Relaxed crystal structures

Ni3CuO (Pm-3m), relaxed in r2SCAN:
{"group": "Pm-3m", "cell": {"a": 3.744}, "sites": [["Ni", "3c", 0, 0.5, 0.5], ["Cu", "1a", 0, 0, 0], ["O", "1b", 0.5, 0.5, 0.5]]}

CrNi6Cu (P4/mmm), relaxed in r2SCAN:
{"group": "P4/mmm", "cell": {"a": 3.513, "c": 7.01}, "sites": [["Cr", "1a", 0, 0, 0], ["Ni", "1c", 0.5, 0.5, 0], ["Ni", "1d", 0.5, 0.5, 0.5], ["Ni", "4i", 0, 0.5, 0.2509], ["Cu", "1b", 0, 0, 0.5]]}

Ce2Ni5Cu5 (Pmmm), relaxed in r2SCAN:
{"group": "Pmmm", "cell": {"a": 3.927, "b": 5.02, "c": 8.641}, "sites": [["Ce", "1a", 0, 0, 0], ["Ce", "1g", 0, 0.5, 0.5], ["Ni", "1d", 0.5, 0, 0.5], ["Ni", "4v", 0.5, 0.2486, 0.2506], ["Cu", "1f", 0.5, 0.5, 0], ["Cu", "2q", 0, 0, 0.3329], ["Cu", "2r", 0, 0.5, 0.1694]]}

LaNi2Cu2Al (Cmmm), relaxed in r2SCAN:
{"group": "Cmmm", "cell": {"a": 5.289, "b": 8.74, "c": 4.015}, "sites": [["La", "2a", 0, 0, 0], ["Ni", "4i", 0, 0.3379, 0], ["Cu", "4f", 0.25, 0.25, 0.5], ["Al", "2c", 0.5, 0, 0.5]]}
